Relaxed structures: amorphous C95H5 at 3.118 g/cm³

A learned potential made each cell by melting and quenching, and DFT then relaxed it at 0 K.

A cell of the glass, at a fixed density (C100H6), relaxed in r2SCAN+rVV10:
106
Lattice="8.6307 0 0 0 8.6307 0 0 0 8.6307" pbc="T T T"
C 4.666 4.131 0.126
C 2.24 5.525 0.054
C 6.083 3.72 0.166
C 0.659 3.443 0.268
C 8.319 4.758 0.505
C 5.733 7.417 0.469
C 2.219 0.118 0.573
C 7.571 0.571 0.771
C 4.175 6.984 0.828
C 1.192 1.228 0.857
C 6.866 4.787 0.915
C 5.198 1.349 1.008
C 6.216 0.083 1.195
C 6.051 2.624 1.258
C 3.009 2.766 1.289
C 6.219 6.165 1.28
C 0.027 0.639 1.546
H 7.044 2.272 1.466
C 1.574 2.53 1.454
C 1.965 5.462 1.51
C 3.059 7.875 1.51
C 4.453 4.502 1.729
C 0.434 5.386 1.664
H 6.862 4.429 1.926
C 4.83 5.944 1.888
C 8.547 6.746 1.886
C 4.063 1.519 2.04
C 3.022 4.146 2.008
H 8.086 3.046 2.075
C 7.098 6.723 2.311
C 2.253 6.788 2.32
C 3.664 0.155 2.55
C 5.438 3.35 2.562
C 6.428 8.122 2.606
C 0.275 0.176 2.914
C 0.818 7.334 2.867
C 1.31 2.673 2.964
C 8.535 3.305 3.013
C 0.008 4.827 3.074
C 4.616 2.257 3.167
C 4.966 8.032 3.198
C 4.596 6.519 3.297
C 2.576 3.712 3.4
C 7.357 5.766 3.467
C 7.46 0.156 3.579
C 1.313 1.119 3.613
C 3.065 6.408 3.568
C 2.704 0.295 3.746
C 7.005 1.48 3.933
C 3.593 2.871 4.005
C 7.613 2.804 4.119
C 6.268 3.583 4.071
C 5.539 1.51 4.222
C 2.422 5.051 4.209
C 0.912 5.239 4.233
C 0.623 6.695 4.336
C 6.424 4.971 4.391
C 4.997 0.125 4.513
C 5.316 5.958 4.502
C 2.746 7.577 4.477
C 7.82 6.604 4.674
C 7.281 7.964 4.891
C 3.605 0.069 4.988
C 0.938 1.073 5.027
C 5.443 2.594 5.275
C 3.939 2.876 5.279
C 8.584 3.163 5.318
C 1.556 7.264 5.345
C 0.155 4.595 5.499
C 7.452 5.296 5.508
C 5.86 8.064 5.484
H 7.916 8.43 5.615
C 2.811 5.062 5.688
C 5.416 6.67 5.653
C 0.814 2.24 5.789
H 4.943 4.578 5.798
C 1.205 8.621 5.821
C 3.19 3.66 6.251
C 3.44 0.459 6.385
C 4.086 4.768 6.399
C 1.867 6.105 6.403
C 6.325 2.451 6.54
C 0.776 5.107 6.847
C 5.896 0.042 6.875
C 2.062 0.536 6.882
C 6.972 5.124 6.927
C 6.807 1.244 7.022
C 5.797 6.122 7.033
C 1.532 1.992 7.115
C 4.5 0.602 7.242
C 6.753 3.628 7.381
C 2.542 3.133 7.452
H 7.764 3.327 7.606
C 4.519 5.354 7.667
C 8.219 5.61 7.742
C 2.265 6.729 7.724
C 6.324 7.381 7.726
C 0.106 8.187 7.732
C 7.898 7.112 7.823
C 7.981 0.975 7.989
C 1.615 4.249 7.951
C 1.686 8.126 7.998
C 0.545 1.932 8.243
C 3.538 6.229 8.327
C 4.298 1.403 8.417
C 3.613 2.815 8.531

A cell of the glass, at a fixed density (C98H4), relaxed in r2SCAN+rVV10:
102
Lattice="8.5682 0 0 0 8.5682 0 0 0 8.5682" pbc="T T T"
C 4.647 7.349 0.02
C 1.785 1.37 0.101
C 8.539 8.472 0.091
C 5.254 3.088 0.254
C 6.108 5.401 0.428
C 5.241 0.045 0.458
C 1.242 0.059 0.495
C 6.618 2.443 0.559
C 2.339 6.337 0.841
C 7.592 7.504 0.764
C 7.678 3.444 0.94
C 2.316 3.605 0.851
C 4.927 6.241 0.96
C 3.982 0.813 1.059
C 1.615 2.373 1.334
C 2.073 7.783 1.34
C 3.574 5.622 1.476
C 6.238 8.223 1.525
C 6.912 4.665 1.563
C 4.728 3.336 1.666
C 3.401 4.134 1.724
C 0.19 2.661 1.821
C 8.4 6.818 1.921
C 4.186 1.971 2.048
C 1.336 6.641 1.95
C 3.152 8.498 2.061
C 5.466 7.072 2.165
C 2.621 2.176 2.54
C 7.651 5.678 2.498
C 6.008 4.016 2.573
H 8.252 7.559 2.712
C 6.229 0.604 2.785
C 3.469 6.169 2.842
C 4.032 7.534 2.799
C 2.602 3.617 3.037
H 0.608 8.492 3.039
C 5.143 1.42 3.068
C 8.359 2.481 3.119
C 2.489 0.874 3.248
C 6.401 6.301 3.156
C 2.013 6.132 3.254
C 7.37 3.515 3.515
C 1.501 4.651 3.522
C 8.397 4.843 3.645
C 5.619 5.088 3.626
C 1.131 0.463 3.802
C 6.911 0.095 3.952
C 4.32 5.683 3.962
C 0.252 1.582 4.231
C 6.613 7.269 4.312
C 3.788 7.804 4.278
C 4.608 1.445 4.43
C 3.374 0.667 4.485
C 2.633 3.917 4.475
C 2.306 7.012 4.579
C 6.806 3.405 4.827
C 4.96 7.055 4.861
C 7.555 1.059 4.958
C 5.884 4.556 5.007
C 3.521 4.975 4.968
C 1.408 8.14 5.025
C 8.242 5.435 5.169
C 7.607 6.763 5.445
C 6.633 2.154 5.508
H 0.348 3.396 5.494
C 5.237 1.674 5.567
C 7.176 4.506 5.732
C 2.499 5.968 5.654
C 2.495 0.576 5.759
C 2.326 3.158 5.817
C 4.676 4.581 5.775
C 0.131 7.767 5.833
C 1.723 1.783 6.03
C 1.043 5.324 6.008
C 7.793 0.292 6.229
C 1.062 3.846 6.157
C 5.312 7.221 6.295
C 6.436 8.245 6.745
H 0.53 7.371 6.768
C 4.712 1.311 6.893
C 6.869 2.576 6.871
C 6.685 6.816 6.854
C 3.516 0.34 7.024
C 3.04 6.404 6.99
C 6.895 3.936 7.124
C 4.45 4.546 7.093
C 3.285 3.543 7.192
C 4.084 7.407 7.243
C 0.948 1.834 7.433
C 0.897 5.82 7.418
C 0.837 3.364 7.547
C 8.229 0.942 7.584
C 5.825 0.634 7.723
C 4.124 2.374 7.837
C 6.932 1.645 7.958
C 5.645 4.339 8.008
C 2.098 6.16 7.983
C 2.152 3.793 8.124
C 8.213 4.035 8.177
C 8.332 5.456 8.154
C 7.13 6.322 8.312
C 3.235 1.215 8.367

A cell of the glass, at a fixed density (C99H6), relaxed in r2SCAN+rVV10:
105
Lattice="8.602 0 0 0 8.602 0 0 0 8.602" pbc="T T T"
C 1.579 0.432 0.109
C 5.015 2.638 0.184
C 8.321 4.154 0.235
C 5.332 7.197 0.225
C 1.271 1.932 0.331
C 0.798 5.336 0.318
C 2.91 3.976 0.399
C 4.537 4.163 0.371
H 4.42 6.91 0.717
C 3.789 2.006 0.823
C 6.329 2.114 0.769
C 6.443 6.476 0.804
H 3.882 0.946 0.864
C 2.63 7.054 0.96
C 6.141 0.65 1.069
C 7.789 7.137 1.073
C 2.318 8.388 1.226
C 7.377 8.57 1.596
C 7.761 3.941 1.685
C 0.867 1.91 1.829
C 4.867 4.821 1.831
C 1.07 5.552 1.814
C 2.705 3.913 1.917
C 6.632 2.946 1.994
C 6.004 5.905 2.041
C 2.391 6.238 2.148
C 3.334 2.531 2.205
C 8.466 6.382 2.284
C 8.246 0.93 2.369
C 0.336 3.212 2.365
C 3.436 5.098 2.425
C 6.072 0.035 2.478
C 2.563 0.262 2.477
C 1.345 4.24 2.541
C 7.396 5.295 2.502
C 2.18 1.658 2.663
C 5.414 3.704 2.72
C 5.44 7.331 2.746
C 7.258 2.002 2.989
C 4.337 2.798 3.325
C 1.987 6.909 3.544
C 4.421 7.212 3.613
C 0.467 7.275 3.602
C 6.31 1.095 3.697
C 8.366 2.729 3.697
C 3.004 8.088 3.728
C 8.554 0.264 3.772
C 7.25 4.947 3.924
C 3.442 5.064 3.949
H 6.673 6.892 3.882
C 5.882 4.392 3.989
C 1.981 1.862 4.137
C 1.289 4.428 4.092
C 5.155 1.884 4.274
C 4.569 5.842 4.291
C 0.577 1.588 4.404
C 3.561 3.674 4.422
C 8.382 4.063 4.457
C 2.156 5.701 4.474
C 7.234 0.375 4.731
C 2.157 3.287 4.723
C 7.109 6.281 4.657
C 8.485 6.684 4.849
C 2.792 0.798 4.9
H 6.69 8.101 5.003
C 5.724 3.387 5.08
C 4.235 1.191 5.323
C 4.388 3.612 5.682
C 4.711 6.102 5.74
C 6.209 6.256 5.804
C 0.464 1.596 5.901
C 8.078 3.738 5.866
C 1.937 6.032 6.02
C 0.468 6.358 6.034
C 6.819 3.312 6.053
C 7.672 0.998 6.153
C 4.583 0.02 6.278
C 1.934 0.979 6.307
C 1.936 3.414 6.285
C 4.031 7.329 6.313
C 4.102 2.331 6.379
C 0.505 3.001 6.609
C 4.193 4.851 6.561
C 2.427 4.79 6.768
C 6.663 2.163 6.901
C 2.708 2.283 6.96
C 6.799 6.325 6.991
C 2.712 7.171 7.034
C 8.163 6.383 7.152
C 1.869 8.458 7.275
C 5.167 2.018 7.366
C 4.935 0.579 7.507
C 7.871 0.42 7.589
C 4.946 4.944 7.834
H 7.052 8.366 7.788
C 0.556 8.236 7.988
C 5.901 6.029 8.077
C 7.469 1.921 8.162
C 0.15 2.76 8.161
H 7.522 4.467 8.167
C 2.198 5.063 8.246
C 2.688 6.455 8.352
C 2.644 2.525 8.532
C 0.113 6.791 8.453
C 5.425 8.563 8.6

A cell of the glass, at a fixed density (C97H4), relaxed in r2SCAN+rVV10:
101
Lattice="8.539 0 0 0 8.539 0 0 0 8.539" pbc="T T T"
C 6.513 4.199 0.302
C 3.082 8.444 0.266
C 5.746 1.419 0.629
C 3.915 6.141 0.628
C 1.172 1.305 0.733
C 1.651 8.459 0.679
C 5.987 8.505 0.66
C 3.365 3.736 0.789
C 7.429 8.04 0.83
C 3.66 2.417 0.925
C 7.216 6.525 1.206
C 3.812 7.555 1.344
C 1.252 6.206 1.432
C 4.863 2.091 1.534
C 7.098 3.754 1.502
C 3.758 4.937 1.52
C 0.243 1.489 1.75
C 5.245 7.863 1.751
C 1.539 7.666 1.904
C 8.285 4.453 1.96
C 8.383 5.906 1.99
C 7.96 0.226 2.109
C 6.008 6.666 2.126
C 2.423 5.406 2.233
C 6.654 2.924 2.606
C 0.723 3.747 2.559
C 4.682 4.757 2.572
C 2.881 7.679 2.552
C 5.258 2.678 2.696
C 0.296 2.398 2.801
C 5.564 0.068 2.944
C 0.5 8.011 2.918
C 6.858 0.491 3.089
C 5.446 5.759 3.063
C 1.772 4.499 3.211
C 2.693 6.398 3.321
C 0.055 6.561 3.424
C 3.236 0.274 3.461
C 4.434 3.641 3.499
C 7.64 2.576 3.698
C 4.552 0.485 3.78
C 1.294 5.894 3.928
C 0.956 0.462 3.996
C 2.783 3.726 4.019
H 6.773 7.285 4.218
C 2.253 0.772 4.303
C 7.248 1.238 4.313
C 4.925 5.736 4.515
C 3.557 6.26 4.53
C 7.623 6.781 4.63
C 5.186 4.201 4.712
C 7.821 3.559 4.809
H 3.631 7.298 4.835
C 8.446 0.678 5.005
C 4.943 0.914 5.097
C 6.764 4.39 5.061
C 1.982 3.056 5.184
C 1.503 6.158 5.348
C 6.242 1.54 5.367
H 6.1 2.59 5.373
C 2.962 4.139 5.449
C 2.526 1.686 5.514
C 8.312 7.771 5.549
C 0.432 3.194 5.733
C 2.789 5.639 5.679
C 6.931 5.766 5.681
C 5.488 6.365 5.723
C 4.303 3.548 5.834
C 1.147 7.363 5.798
C 3.993 1.886 5.869
C 5.234 7.989 5.89
C 0.293 1.578 6.183
C 1.638 1.168 6.661
C 6.567 1.187 6.847
C 6.331 8.219 6.836
C 7.609 7.538 6.888
C 1.775 8.167 6.856
C 0.624 4.019 7.025
C 4.9 4.199 7.017
C 4.77 5.732 6.954
C 3.319 6.189 6.958
C 7.551 6.009 7.098
C 4.391 8.391 7.071
C 4.272 1.38 7.272
C 3.134 7.758 7.317
C 7.946 1.286 7.362
C 0.307 5.315 7.432
C 5.603 1.933 7.782
C 1.677 3.4 7.784
C 5.685 3.493 7.873
C 1.866 1.919 8.024
C 5.476 7.827 7.983
C 8.185 8.293 8.018
H 8.013 2.084 8.091
C 1.01 7.748 8.104
C 2.697 5.704 8.181
C 5.263 6.321 8.22
C 2.573 4.225 8.322
C 3.268 1.473 8.397
C 1.252 6.201 8.415
C 6.668 5.696 8.502

A cell of the glass, at a fixed density (C99H6), relaxed in r2SCAN+rVV10:
105
Lattice="8.602 0 0 0 8.602 0 0 0 8.602" pbc="T T T"
C 0.106 4.922 0.046
C 7.183 3.085 0.241
C 6.558 0.581 0.347
C 2.237 8.417 0.308
C 2.891 1.159 0.413
C 2.473 3.596 0.457
C 1.374 5.679 0.48
C 5.88 7.019 0.513
C 5.494 5.722 0.762
C 6.453 1.95 0.95
C 4.963 2.377 0.974
H 7.658 6.816 1.03
C 5.678 8.306 1.017
C 0.668 2.151 1.143
C 2.166 2.337 1.063
C 2.223 4.688 1.141
C 1.185 8.17 1.108
C 7.934 4.228 1.194
H 3.429 6.615 1.205
H 4.94 3.347 1.453
C 1.021 6.721 1.501
C 3.959 1.418 1.562
C 0.698 0.778 1.765
C 8.241 6.608 1.881
C 4.803 0.25 2.102
C 0.068 3.198 2.072
H 7.628 8.576 2.217
C 5.32 5.458 2.253
C 3.228 6.765 2.256
C 6.681 1.892 2.45
C 2.854 2.315 2.388
C 7.751 5.304 2.394
C 2.142 4.723 2.585
C 1.925 6.312 2.686
C 7.942 7.708 2.785
C 4.039 7.805 2.848
C 7.496 2.808 2.982
C 4.364 6.272 2.983
C 1.051 0.731 3.105
C 0.961 3.895 3.101
C 6.495 5.696 3.109
C 5.678 1.063 3.155
C 3.22 3.771 3.195
C 2.079 1.708 3.548
C 4.639 3.657 3.45
C 8.521 4.776 3.606
C 6.869 7.208 3.616
C 0.49 8.106 3.707
C 4.742 2.06 3.829
C 1.367 6.914 3.941
C 6.217 8.574 4.135
C 3.316 1.148 4.188
C 1.502 2.986 4.225
C 7.49 3.789 4.206
C 3.625 8.3 4.212
C 4.387 5.9 4.431
C 6.412 4.877 4.469
C 0.287 5.899 4.525
C 5.01 4.507 4.627
C 2.66 3.738 4.721
C 7.663 6.792 4.83
C 2.494 7.381 4.822
C 7.345 0.542 4.951
C 5.049 8.246 5.022
C 4.123 1.814 5.15
C 8.376 8.102 5.113
C 3.17 6.209 5.299
C 0.735 2.771 5.421
C 7.921 3.027 5.43
C 5.231 6.786 5.409
C 7.135 1.769 5.65
C 2.307 5.04 5.634
C 6.581 6.071 5.6
C 3.502 3.001 5.73
H 1.688 0.887 5.847
C 0.802 5.316 5.791
C 4.887 0.82 5.987
C 4.642 3.953 6.06
C 1.383 1.804 6.34
C 5.982 1.788 6.315
C 0.232 3.946 6.258
C 0.542 7.839 6.361
C 4.215 6.508 6.451
C 5.647 3.103 6.798
C 2.664 2.503 6.889
C 0.64 6.408 6.888
C 4.063 0.418 7.098
C 2.712 4.96 7.145
C 4.291 5.107 7.05
C 6.703 5.885 7.11
C 3.829 7.633 7.337
C 8.575 0.188 7.367
C 0.38 1.463 7.364
C 3.363 1.434 7.68
C 2.16 3.692 7.682
C 0.589 3.78 7.715
C 6.215 3.687 7.847
C 8.018 5.971 7.757
C 1.932 6.174 7.794
C 5.627 5.043 8.001
C 6.908 7.089 8.024
C 7.377 8.465 8.035
C 2.72 7.398 8.069
C 0 2.513 8.331
H 4.671 2.512 8.548

A cell of the glass, at a fixed density (C100H6), relaxed in r2SCAN+rVV10:
106
Lattice="8.6307 0 0 0 8.6307 0 0 0 8.6307" pbc="T T T"
C 0.541 6.223 0.207
C 4.298 1.087 0.276
C 6.578 1.962 0.376
C 0.377 4.82 0.447
C 2.857 1.482 0.607
C 8.252 8.541 0.648
C 3.195 3.892 0.759
C 5.862 4.287 0.838
C 2.092 0.281 0.998
C 3.956 7.487 1.023
C 6.018 8.383 1.021
C 3.197 5.202 1.143
C 4.393 6.12 1.094
C 8.381 7.078 1.096
C 7.083 0.671 1.241
C 2.595 7.695 1.202
C 4.67 0.116 1.377
C 8.585 2.757 1.433
C 6.024 2.886 1.448
H 7.464 6.584 1.395
C 0.77 0.302 1.539
C 0.697 4.024 1.486
C 3.223 2.748 1.659
C 5.389 5.329 1.796
C 4.632 2.483 2.222
C 0.453 1.521 2.258
C 7.279 2.761 2.315
C 1.967 6.99 2.331
C 0.581 7.479 2.275
C 2.49 5.508 2.412
C 4.282 0.966 2.622
C 7.606 1.3 2.616
C 1.554 4.297 2.677
C 2.402 3.023 2.938
C 4.851 4.911 3.103
C 6.101 5.751 3.071
C 1.572 1.783 3.315
C 4.76 3.403 3.436
C 7.269 5.011 3.382
C 2.7 0.651 3.494
C 3.596 5.595 3.544
C 6.175 7.168 3.504
C 7.27 3.515 3.576
C 8.613 7.126 3.626
C 2.387 7.758 3.626
C 8.404 5.63 3.658
C 7.307 7.828 3.799
C 4.832 0.625 3.949
C 7.344 0.705 4.041
C 0.773 4.576 3.961
C 3.659 7.029 3.965
C 4.959 7.762 3.973
C 5.971 2.88 4.119
C 3.415 3.339 4.141
C 6.014 1.375 4.372
C 8.546 3.381 4.405
C 0.825 2.139 4.587
C 3.184 4.738 4.641
C 1.133 7.462 4.623
C 3.56 0.887 4.78
C 8.481 1.082 5.101
C 1.774 4.931 5.062
C 3.288 2.328 5.311
C 4.387 7.246 5.259
C 5.739 2.357 5.508
H 6.645 4.914 5.463
C 1.367 6.272 5.533
C 0.681 8.532 5.61
C 1.778 2.538 5.818
C 8.003 3.455 5.82
C 6.346 5.855 5.881
C 3.849 8.474 5.898
C 4.92 6.075 5.986
C 4.496 2.615 6.132
C 7.977 1.958 6.268
C 6.819 2.766 6.279
C 1.544 4.007 6.26
H 4.646 0.336 6.461
C 0.059 5.93 6.453
C 7.31 6.578 6.456
H 6.321 8.481 6.643
C 1.64 0.282 6.718
C 0.079 4.372 6.701
C 2.234 6.665 6.782
C 2.805 8.076 6.845
C 1.505 1.702 7.102
C 0.535 8.089 7.096
C 2.6 4.364 7.167
C 3.068 5.589 7.25
C 6.912 7.863 7.334
C 4.514 5.749 7.421
C 4.667 3.09 7.528
C 0.845 6.697 7.497
C 8.54 1.626 7.556
C 8.153 0.125 7.824
H 3.2 8.205 7.834
C 3.217 3.382 8.004
C 5.332 4.418 7.951
C 2.385 2.206 8.11
C 8.116 4.072 8.104
C 5.224 1.855 8.278
C 6.748 4.702 8.341
H 6.855 5.769 8.405
C 4.798 6.802 8.455
C 6.005 7.599 8.52
C 7.994 2.586 8.597
